Relaxed crystal structures

Ni5Os2 (C2/c), relaxed in r2SCAN:
{"group": "C2/c", "cell": {"a": 11.214, "b": 4.395, "c": 6.544, "beta": 94.01}, "sites": [["Os", "8f", 0.0724, 0.1683, 0.1058], ["Ni", "4e", 0, 0.6591, 0.25], ["Ni", "8f", 0.1434, 0.3363, 0.4648], ["Ni", "8f", 0.2152, 0.1665, 0.8228]]}

Ni5Ru2 (C2/c), relaxed in r2SCAN:
{"group": "C2/c", "cell": {"a": 11.206, "b": 4.411, "c": 6.507, "beta": 93.83}, "sites": [["Ru", "8f", 0.0727, 0.1651, 0.1058], ["Ni", "4e", 0, 0.6576, 0.25], ["Ni", "8f", 0.1452, 0.3402, 0.4658], ["Ni", "8f", 0.2147, 0.1692, 0.8203]]}

Fe2Ni5 (C2/c), relaxed in r2SCAN:
{"group": "C2/c", "cell": {"a": 11.103, "b": 4.289, "c": 6.442, "beta": 93.57}, "sites": [["Fe", "8f", 0.0763, 0.1752, 0.1067], ["Ni", "4e", 0, 0.6736, 0.25], ["Ni", "8f", 0.1418, 0.3281, 0.4652], ["Ni", "8f", 0.2137, 0.17, 0.8203]]}

Pd (P63/mmc), relaxed in r2SCAN:
{"group": "P6_3/mmc", "cell": {"a": 2.749, "c": 4.594}, "sites": [["Pd", "2c", "1/3", "2/3", 0.25]]}

Ni (P63/mmc), relaxed in r2SCAN:
{"group": "P6_3/mmc", "cell": {"a": 2.446, "c": 4.071}, "sites": [["Ni", "2c", "1/3", "2/3", 0.25]]}
